Relaxed surfaces of HfW2 (Fd-3m)

Miller indices refer to the conventional cell with roughly a = 7.6 Å. A slab's termination, or an adsorbate's site, needn't be the most stable one. Unless it was free, the lattice is the bulk crystal's, which may come from another functional.

A (311) slab with Hf10W beyond the crystal's formula (Hf16W13), relaxed in r2SCAN:
29
Lattice="5.3646 0 0 -2.6823 8.8962 0 0 0 24.7218" pbc="T T F"
Hf 4.024 0.989 7.626
Hf 1.342 2.8 7.674
Hf 0.046 5.755 7.674
Hf 2.635 5.755 7.674
Hf -1.341 8.528 8.336
W 4.023 3.63 8.919
Hf 1.341 7.709 9.891
W -1.341 6.059 10.045
W -0.011 1.622 10.056
W 2.694 1.622 10.056
Hf 1.341 4.451 10.341
W -1.341 8.505 11.28
Hf 4.023 3.635 12.055
W 1.341 2.022 12.361
W 0 6.47 12.361
W 2.682 6.47 12.361
Hf 4.023 0.409 12.667
W 1.341 4.435 13.442
Hf -1.341 8.489 14.381
W -0.011 2.422 14.666
W 2.693 2.422 14.666
W 1.341 6.88 14.676
Hf -1.341 5.231 14.831
W 4.023 0.414 15.802
Hf 1.341 4.412 16.386
Hf 1.341 1.244 17.048
Hf -0.046 7.185 17.048
Hf 2.73 7.185 17.048
Hf 4.023 3.054 17.096

A (311) slab with Hf7W beyond the crystal's formula (Hf14W15), relaxed in r2SCAN:
29
Lattice="5.3646 0 0 -2.6823 8.8962 0 0 0 24.7218" pbc="T T F"
Hf 4.036 0.998 7.614
Hf 2.537 5.86 7.583
Hf 1.315 2.851 7.688
W -0.04 5.62 7.924
Hf -1.313 8.487 8.321
W 3.994 3.621 8.892
Hf 1.333 7.686 9.876
W 2.693 1.621 10.044
W -0.01 1.609 10.056
W -1.346 6.065 10.055
Hf 1.339 4.462 10.341
W -1.342 8.51 11.271
Hf 4.023 3.636 12.057
W 1.341 2.022 12.361
W 0 6.47 12.361
W 2.682 6.47 12.361
Hf 4.024 0.408 12.665
W 1.342 4.43 13.451
Hf -1.339 8.478 14.381
W -0.011 2.422 14.678
W 2.692 2.435 14.665
W 1.346 6.875 14.666
Hf -1.333 5.254 14.845
W 4.053 0.423 15.83
Hf 1.313 4.453 16.401
W 0.04 7.32 16.797
Hf 1.368 1.192 17.034
Hf 4.011 3.046 17.108
Hf 2.828 7.08 17.138

A (311) slab with Hf10 beyond the crystal's formula (Hf26W32), relaxed in r2SCAN:
58
Lattice="9.2918 0 0 3.0973 10.2724 0 0 0 24.7218" pbc="T T F"
Hf 1.366 0.985 7.608
Hf 2.928 6.11 7.603
Hf 7.904 6.115 7.567
Hf 3.972 3.003 7.695
Hf 5.446 8.193 7.682
W 6.307 0.992 7.899
W 7.013 3.388 7.928
W 8.502 8.702 7.903
Hf 10.07 3.945 8.314
Hf 11.579 9.112 8.281
W 3.844 0.255 8.908
W 5.426 5.377 8.882
Hf 10.068 6.779 9.841
Hf 8.52 1.626 9.876
W 3.108 4.672 10.045
W 7.744 4.658 10.044
W 3.873 7.225 10.033
W 2.324 2.09 10.058
W 4.637 9.821 10.058
W 9.298 9.813 10.083
Hf 6.98 7.7 10.333
Hf 5.446 2.562 10.379
W 10.086 3.968 11.252
W 11.632 9.094 11.264
Hf 5.415 5.377 12.048
Hf 3.866 0.232 12.074
W 8.513 5.838 12.34
W 6.973 0.699 12.382
W 3.097 3.269 12.361
W 7.743 3.269 12.361
W 4.646 8.405 12.361
W 9.292 8.405 12.361
Hf 2.328 6.305 12.648
Hf 0.779 1.16 12.674
W 5.4 2.569 13.47
W 6.951 7.715 13.458
Hf 10.041 3.975 14.342
Hf 11.604 9.11 14.389
W 9.285 6.996 14.639
W 3.087 1.865 14.677
W 7.743 1.879 14.678
W 3.87 4.447 14.664
W 4.655 6.989 14.664
W 5.419 9.584 14.689
Hf 6.966 4.911 14.845
Hf 8.515 10.031 14.881
W 0.768 1.16 15.84
W 2.35 6.282 15.814
Hf 5.416 2.592 16.407
Hf 7.004 7.697 16.441
W 8.473 3.149 16.793
W 9.179 5.545 16.823
W 10.082 8.108 16.819
Hf 2.222 3.534 17.027
Hf 3.845 8.617 17.039
Hf 3.266 0.427 17.119
Hf 4.828 5.552 17.114
Hf 7.582 0.422 17.155

A (311) slab with Hf4W beyond the crystal's formula (Hf12W17), relaxed in r2SCAN:
29
Lattice="5.3646 0 0 -2.6823 8.8962 0 0 0 24.7218" pbc="T T F"
Hf 4.023 1.07 7.596
Hf 1.341 2.927 7.691
W 0.086 5.711 7.892
W 2.597 5.711 7.892
Hf -1.341 8.463 8.289
W 4.023 3.636 8.881
Hf 1.341 7.685 9.852
W -0.011 1.623 10.045
W 2.693 1.623 10.045
W -1.341 6.068 10.065
Hf 1.341 4.472 10.374
W -1.341 8.512 11.249
Hf 4.023 3.633 12.063
W 1.341 2.022 12.361
W 0 6.47 12.361
W 2.682 6.47 12.361
Hf 4.023 0.411 12.659
W 1.341 4.428 13.473
Hf -1.341 8.468 14.348
W -0.011 2.421 14.677
W 2.693 2.421 14.677
W 1.341 6.872 14.656
Hf -1.341 5.255 14.869
W 4.023 0.407 15.84
Hf 1.341 4.477 16.433
W -0.086 7.229 16.83
W 2.768 7.229 16.83
Hf 1.341 1.117 17.031
Hf 4.023 2.974 17.126
